Relaxed surfaces of Hf2Ge (I4/mcm)

Miller indices refer to the conventional cell with roughly a = 6.6 Å, c = 5.3 Å. A slab's termination, or an adsorbate's site, needn't be the most stable one. Unless it was free, the lattice is the bulk crystal's, which may come from another functional.

A (101) slab (8 Ge and 16 Hf atoms), relaxed in r2SCAN:
24
Lattice="5.3652 0 0 1.2981 5.2058 0 0 0 30.2145" pbc="T T F"
Ge 0.703 0.516 7.683
Hf 4.632 4.888 7.676
Hf 2.042 2.896 8.383
Hf 4.628 2.293 9.513
Ge 6.078 4.718 9.97
Hf 2.083 0.299 10.312
Hf 2.04 2.89 11.636
Ge 4.733 3.681 11.996
Hf 4.831 0.886 12.42
Hf 2.006 0.26 13.68
Ge 3.418 2.671 14.083
Hf 6.101 3.467 14.467
Hf 4.803 0.86 15.747
Ge 2.12 1.656 16.131
Hf 3.532 4.067 16.534
Hf 6.072 3.44 17.794
Ge 0.805 0.645 18.219
Hf 3.498 1.436 18.578
Hf 3.455 4.027 19.903
Ge 6.123 4.815 20.245
Hf 0.91 2.033 20.702
Hf 3.496 1.431 21.832
Ge 4.835 3.811 22.531
Hf 2.204 4.645 22.539

A (112) slab (10 Ge and 20 Hf atoms), relaxed in r2SCAN:
30
Lattice="5.3652 0 0 0 9.3425 0 0 0 25.6169" pbc="T T F"
Hf 2.061 2.336 7.771
Ge 0.712 4.676 7.941
Ge 0.712 9.338 7.941
Hf 3.383 5.426 8.317
Hf 3.383 8.588 8.317
Hf 4.684 2.336 9.013
Hf 0.753 7.007 9.588
Hf 2.073 0.878 10.493
Hf 2.073 3.794 10.493
Ge 4.781 4.687 10.534
Ge 4.781 9.327 10.534
Hf 3.278 7.007 11.157
Hf 4.823 2.336 12.107
Ge 3.418 4.695 12.808
Hf 0.735 5.57 12.808
Hf 0.735 8.444 12.808
Ge 3.418 9.318 12.808
Hf 2.013 2.336 13.51
Hf 3.558 7.007 14.46
Hf 4.763 0.878 15.124
Hf 4.763 3.794 15.124
Ge 2.055 4.687 15.083
Ge 2.055 9.327 15.083
Hf 0.718 7.007 16.029
Hf 2.152 2.336 16.604
Hf 3.453 5.426 17.3
Hf 3.453 8.588 17.3
Ge 0.759 4.676 17.676
Ge 0.759 9.338 17.676
Hf 4.775 2.336 17.846

A (211) slab (10 Ge and 20 Hf atoms), relaxed in r2SCAN:
30
Lattice="5.3652 0 0 1.4709 8.3268 0 0 0 26.6009" pbc="T T F"
Ge 2.303 7.253 7.415
Hf 4.8 3.651 7.913
Hf 2.039 1.479 8.139
Hf 4.845 6.861 8.276
Ge 4.752 0.9 8.604
Hf 2.052 4.774 8.592
Ge 3.427 2.833 10.118
Hf 2.245 7.395 10.326
Hf 4.819 5.237 10.663
Hf 0.732 2.359 10.775
Hf 3.32 0.218 11.076
Ge 2.136 4.75 11.39
Ge 6.19 6.658 12.667
Hf 3.539 2.858 12.917
Hf 0.74 0.721 13.196
Hf 3.5 6.169 13.405
Hf 6.067 4.032 13.683
Ge 3.415 0.232 13.934
Ge 2.104 2.14 15.211
Hf 6.286 6.672 15.525
Hf 3.508 4.53 15.826
Hf 4.786 1.653 15.938
Hf 3.465 7.822 16.275
Ge 0.812 4.057 16.483
Hf 2.188 2.116 18.009
Ge 4.853 5.99 17.997
Hf 4.761 0.028 18.325
Hf 2.201 5.41 18.462
Hf 4.805 3.239 18.688
Ge 3.408 7.964 19.186

A (001) slab (10 Ge and 20 Hf atoms), relaxed in r2SCAN with the first 12 atoms held:
30
Lattice="6.6061 0 0 0 6.6061 0 0 0 26.8755" pbc="T T F"
Hf 2.278 1.025 11.459
Hf 5.581 2.278 11.459
Hf 1.025 4.328 11.459
Hf 4.328 5.581 11.459
Ge 0 0 12.778
Ge 3.303 3.303 12.778
Hf 4.328 1.025 14.098
Hf 1.025 2.278 14.098
Hf 5.581 4.328 14.098
Hf 2.278 5.581 14.098
Ge 0 0 15.417
Ge 3.303 3.303 15.417
Ge 0 0 7.585
Ge 3.303 3.303 7.585
Hf 4.388 1.085 8.852
Hf 1.085 2.218 8.852
Hf 5.521 4.388 8.852
Hf 2.218 5.521 8.852
Ge 0 0 10.132
Ge 3.303 3.303 10.132
Hf 2.272 1.031 16.773
Hf 5.576 2.272 16.773
Hf 1.031 4.334 16.773
Hf 4.334 5.576 16.773
Ge 0 0 18.197
Ge 3.303 3.303 18.197
Hf 4.33 1.027 19.258
Hf 1.027 2.276 19.258
Hf 5.579 4.33 19.258
Hf 2.276 5.579 19.258

A (332) slab (16 Ge and 32 Hf atoms), relaxed in r2SCAN:
48
Lattice="9.1924 0 0 0 9.3425 0 0 0 24.5724" pbc="T T F"
Ge 8.148 4.722 7.467
Ge 8.148 9.292 7.467
Hf 6.444 7.007 7.627
Hf 3.276 5.605 7.784
Hf 0.369 7.007 7.831
Hf 3.276 8.409 7.784
Ge 5.732 0.073 8.757
Ge 5.732 4.598 8.757
Hf 3.989 2.336 8.903
Hf 7.346 2.336 8.908
Hf 1.103 0.803 8.975
Hf 1.103 3.868 8.975
Hf 8.005 5.559 10.246
Hf 8.005 8.455 10.246
Ge 3.447 0 10.343
Ge 3.447 4.671 10.343
Hf 1.871 7.007 10.265
Hf 5.004 7.007 10.305
Hf 5.754 0.9 11.543
Hf 8.74 2.336 11.486
Hf 5.754 3.771 11.543
Ge 1.14 0 11.654
Hf 2.722 2.336 11.717
Ge 1.14 4.671 11.654
Ge 8.053 0 12.918
Ge 8.053 4.671 12.918
Hf 6.47 7.007 12.856
Hf 3.439 5.572 13.029
Hf 3.439 8.442 13.029
Hf 0.453 7.007 13.087
Ge 5.746 0 14.229
Ge 5.746 4.672 14.229
Hf 1.187 0.888 14.326
Hf 4.189 2.336 14.267
Hf 7.321 2.336 14.307
Hf 1.187 3.783 14.326
Hf 8.089 5.474 15.598
Hf 8.089 8.54 15.598
Hf 1.847 7.007 15.664
Hf 5.204 7.007 15.669
Ge 3.46 4.744 15.815
Ge 3.46 9.27 15.815
Hf 8.824 2.336 16.741
Hf 5.916 0.934 16.789
Hf 5.916 3.737 16.789
Hf 2.748 2.336 16.945
Ge 1.044 0.051 17.106
Ge 1.044 4.62 17.106

A (312) slab (14 Ge and 28 Hf atoms), relaxed in r2SCAN:
42
Lattice="5.3652 0 0 0.1729 13.1054 0 0 0 26.0704" pbc="T T F"
Hf 3.402 3.247 7.678
Hf 0.799 5.271 7.822
Ge 0.741 2.436 7.952
Ge 3.591 8.937 8.015
Hf 3.404 6.272 8.686
Hf 0.77 8.404 8.786
Hf 4.79 11.291 9.213
Hf 2.025 0.425 9.362
Ge 2.145 10.671 9.54
Ge 4.792 4.104 9.844
Hf 4.609 1.344 10.239
Hf 2.099 3.495 10.368
Hf 0.783 6.36 10.81
Hf 3.549 8.545 10.905
Ge 3.47 5.743 11.425
Ge 0.818 12.268 11.408
Hf 0.736 9.521 11.837
Hf 3.481 11.671 11.984
Hf 2.026 1.414 12.404
Hf 4.833 3.572 12.558
Ge 4.706 0.782 13.012
Ge 2.13 7.382 13.059
Hf 2.003 4.592 13.513
Hf 4.81 6.75 13.666
Hf 3.528 9.598 14.086
Hf 0.908 11.749 14.233
Ge 3.366 2.421 14.646
Ge 0.826 9.002 14.663
Hf 3.46 12.725 15.165
Hf 0.688 1.804 15.26
Hf 4.738 4.669 15.703
Hf 2.227 6.82 15.832
Ge 2.044 4.06 16.226
Ge 4.864 10.599 16.53
Hf 4.811 7.739 16.708
Hf 2.219 9.979 16.857
Hf 0.874 12.865 17.284
Hf 3.432 1.892 17.384
Ge 0.73 5.728 18.118
Ge 3.418 12.332 18.055
Hf 0.672 2.893 18.248
Hf 3.434 4.918 18.392

A (111) slab (24 Ge and 48 Hf atoms), relaxed in r2SCAN:
72
Lattice="9.3425 0 0 0 14.0965 0 0 0 25.494" pbc="T T F"
Hf 0.91 4.677 7.775
Hf 3.761 4.677 7.775
Ge 0.015 2.047 8.188
Ge 4.657 2.047 8.188
Ge 0.053 8.941 8.195
Ge 4.619 8.941 8.195
Hf 2.336 7.475 8.276
Hf 7.007 0.739 8.419
Hf 2.336 10.581 8.623
Hf 7.007 3.731 8.71
Hf 5.486 6.569 9.309
Hf 8.528 6.569 9.309
Hf 0.842 13.699 9.327
Hf 3.829 13.699 9.327
Hf 2.336 2.488 9.754
Hf 7.007 9.456 9.765
Ge 4.743 11.076 9.858
Ge 9.271 11.076 9.858
Ge 4.68 4.02 10.247
Ge 9.334 4.02 10.247
Hf 2.336 5.567 10.421
Hf 7.007 12.712 10.437
Hf 5.556 1.504 10.999
Hf 8.458 1.504 10.999
Hf 0.897 8.591 10.955
Hf 3.774 8.591 10.955
Hf 2.336 11.533 11.506
Hf 7.007 4.49 11.75
Ge 0.004 6.028 11.917
Ge 4.667 6.028 11.917
Ge 0.016 13.086 11.89
Ge 4.655 13.086 11.89
Hf 2.336 0.598 12.037
Hf 7.007 7.633 12.049
Hf 5.566 10.555 12.607
Hf 8.448 10.555 12.607
Hf 0.895 3.541 12.887
Hf 3.776 3.541 12.887
Hf 2.336 6.464 13.445
Hf 7.007 13.499 13.457
Ge 4.688 1.01 13.604
Ge 9.326 1.01 13.604
Ge 4.675 8.069 13.577
Ge 9.339 8.069 13.577
Hf 2.336 9.607 13.744
Hf 7.007 2.563 13.988
Hf 5.568 5.506 14.539
Hf 8.446 5.506 14.539
Hf 0.884 12.592 14.495
Hf 3.787 12.592 14.495
Hf 2.336 1.384 15.057
Hf 7.007 8.529 15.073
Ge 0.009 10.077 15.247
Ge 4.663 10.077 15.247
Ge 0.072 3.021 15.636
Ge 4.599 3.021 15.636
Hf 2.336 4.64 15.729
Hf 7.007 11.609 15.74
Hf 5.513 0.397 16.167
Hf 8.501 0.397 16.167
Hf 0.815 7.528 16.185
Hf 3.856 7.528 16.185
Hf 2.336 10.365 16.785
Hf 7.007 3.515 16.871
Hf 2.336 13.357 17.075
Hf 7.007 6.621 17.218
Ge 4.724 5.156 17.299
Ge 9.29 5.156 17.299
Ge 4.686 12.049 17.306
Ge 9.328 12.049 17.306
Hf 5.581 9.42 17.719
Hf 8.432 9.42 17.719

A (110) slab (6 Ge and 12 Hf atoms), relaxed in r2SCAN with the first 6 atoms held:
18
Lattice="5.278 0 0 2.639 4.6713 0 0 0 27.5641" pbc="T T F"
Hf 2.639 0.886 12.171
Hf 2.639 3.785 12.171
Hf 5.278 2.336 13.621
Ge 1.32 0 14.507
Ge 3.959 0 14.507
Hf 2.639 2.336 15.393
Hf 5.278 0.905 7.613
Hf 5.278 3.767 7.613
Hf 2.639 2.336 8.781
Ge 1.32 0 9.854
Ge 3.959 0 9.854
Hf 5.278 2.336 10.677
Hf 5.278 0.876 16.864
Hf 5.278 3.795 16.864
Hf 2.639 2.336 18.278
Ge 1.32 0 19.272
Ge 3.959 0 19.272
Hf 5.278 2.336 19.766

A (103) slab (14 Ge and 28 Hf atoms), relaxed in r2SCAN with the first 15 atoms held:
42
Lattice="6.6061 0 0 -3.3031 10.2546 0 0 0 26.7394" pbc="T T F"
Hf -1.025 9.264 11.589
Ge 3.303 3.531 11.75
Hf 2.278 8.053 11.911
Hf 4.328 6.072 12.439
Ge 0 0.34 12.6
Hf 1.025 4.862 12.761
Hf 5.581 2.88 13.289
Ge 0 7.402 13.45
Hf 2.278 1.67 13.612
Hf 1.025 9.943 14.139
Ge 3.303 4.211 14.3
Hf -2.278 8.732 14.462
Hf 2.278 6.751 14.989
Ge 0 1.019 15.15
Hf -1.025 5.541 15.312
Ge 3.311 9.307 7.561
Hf 0.968 3.542 7.946
Hf 5.597 1.486 8.34
Ge 0.025 6.088 8.294
Hf 2.215 0.406 8.652
Ge 3.353 2.916 8.945
Hf 1.078 8.53 9.07
Hf -2.183 7.46 9.33
Hf 2.253 5.383 9.967
Hf -1.074 4.208 10.145
Ge 3.304 9.882 10.066
Hf 1.011 2.219 10.717
Ge 0.004 6.706 10.883
Hf 4.329 0.995 11.024
Hf 1.024 3.554 15.859
Ge 0.01 8.11 15.999
Hf 4.31 2.34 16.174
Hf 2.228 0.336 16.764
Hf 2.258 9.422 16.928
Ge 3.304 4.961 16.959
Hf -2.172 7.382 17.479
Hf 0.989 6.196 17.751
Ge 0.048 1.607 17.938
Hf -1.051 4.109 18.234
Hf 2.255 3.078 18.542
Ge 0.037 8.695 18.623
Hf 4.255 1.061 18.96

A (321) slab (12 Ge and 24 Hf atoms), relaxed in r2SCAN with the first 15 atoms held:
36
Lattice="5.3652 0 0 -1.1252 12.4018 0 0 0 25.2212" pbc="T T F"
Hf 2.034 2.49 10.753
Ge 3.418 4.952 10.798
Hf 0.944 11.557 10.962
Hf 4.594 0.476 11.499
Ge 2.12 7.081 11.663
Hf 3.504 9.543 11.708
Hf -0.563 6.747 12.484
Ge 0.822 9.209 12.529
Hf 4.838 3.412 12.693
Hf 1.998 4.733 13.23
Hf 2.034 1.398 13.439
Ge -0.476 11.338 13.394
Hf 2.206 11.004 14.215
Ge 4.716 1.064 14.259
Hf 2.242 7.669 14.424
Hf 0.701 3.074 7.717
Ge 1.021 10.864 8.126
Hf 3.287 4.218 8.16
Hf 3.335 1.125 8.301
Ge 0.677 0.6 8.948
Hf 3.558 10.629 9.046
Hf 3.535 7.366 9.316
Hf 0.73 5.342 9.84
Hf 0.754 8.691 9.786
Ge 4.732 2.806 10.024
Hf -0.621 8.988 14.958
Ge 3.466 3.213 15.217
Hf 4.805 5.688 15.202
Hf 0.802 2.762 15.882
Ge 2.104 5.295 16.101
Hf -0.392 11.929 16.11
Hf 3.347 0.729 16.562
Hf 2.071 9.946 16.879
Ge 0.758 7.494 16.976
Hf 3.465 7.35 17.422
Ge -0.714 9.808 17.783

A (321) slab (24 Ge and 48 Hf atoms), relaxed in r2SCAN:
72
Lattice="5.3652 0 0 -2.2504 24.8036 0 0 0 25.9225" pbc="T T F"
Hf 0.673 3.13 7.831
Ge 1.101 10.625 8.137
Ge -0.112 23.307 8.139
Hf 3.257 4.259 8.32
Hf 3.338 1.173 8.379
Hf 2.291 13.102 8.403
Ge -0.361 12.962 8.835
Ge 0.68 0.633 8.982
Hf 3.673 10.516 9.069
Hf 2.427 23.069 9.056
Hf 2.348 19.891 9.313
Hf 3.542 7.292 9.467
Ge 3.614 15.247 9.63
Hf -0.395 21.103 9.776
Hf 0.769 8.568 9.887
Hf -0.462 17.836 9.936
Hf 0.723 5.32 9.996
Ge 4.72 2.823 10.16
Ge 2.229 17.358 10.53
Hf 0.909 14.857 10.566
Hf 2.015 2.494 10.828
Hf 1.007 11.509 10.918
Ge 3.408 4.923 10.998
Hf -0.171 23.988 10.979
Hf 3.528 12.873 11.332
Hf 4.62 0.447 11.508
Ge 0.974 19.507 11.643
Hf 2.381 21.957 11.718
Ge 2.105 7.022 11.829
Hf 3.534 9.465 11.771
Hf -1.717 19.154 12.375
Hf 3.673 15.844 12.468
Ge -0.311 21.611 12.53
Hf -0.568 6.736 12.604
Ge 0.838 9.193 12.609
Hf 4.854 3.415 12.887
Hf 0.857 17.132 13.035
Ge -0.493 11.353 13.314
Hf 0.913 13.811 13.318
Ge -1.594 23.739 13.392
Hf 2.063 1.393 13.548
Hf 2.038 4.702 13.455
Ge 3.606 13.524 14.093
Hf 2.177 11.082 14.152
Hf 1.08 23.393 14.205
Ge 4.737 1.04 14.28
Hf 1.091 20.099 14.414
Hf 2.183 7.674 14.59
Ge 2.303 15.623 14.925
Hf -1.734 21.362 14.944
Hf -0.662 9.038 15.005
Hf 3.696 18.052 15.094
Ge 3.482 3.188 15.392
Hf 4.802 5.69 15.357
Ge 0.991 17.724 15.762
Hf -0.377 15.227 15.926
Hf 0.807 2.711 15.986
Hf -0.423 11.979 16.035
Hf -1.51 24.247 16.146
Ge 2.097 5.299 16.293
Hf 2.169 13.255 16.455
Hf 3.363 0.656 16.61
Hf 2.038 10.03 16.854
Ge -0.334 19.914 16.94
Hf 1.034 22.281 16.866
Ge 0.706 7.585 17.088
Hf 3.42 7.445 17.52
Hf 2.372 19.374 17.543
Hf 2.453 16.288 17.602
Ge -0.755 9.921 17.785
Ge -1.792 22.043 17.784
Hf -0.328 17.416 18.091
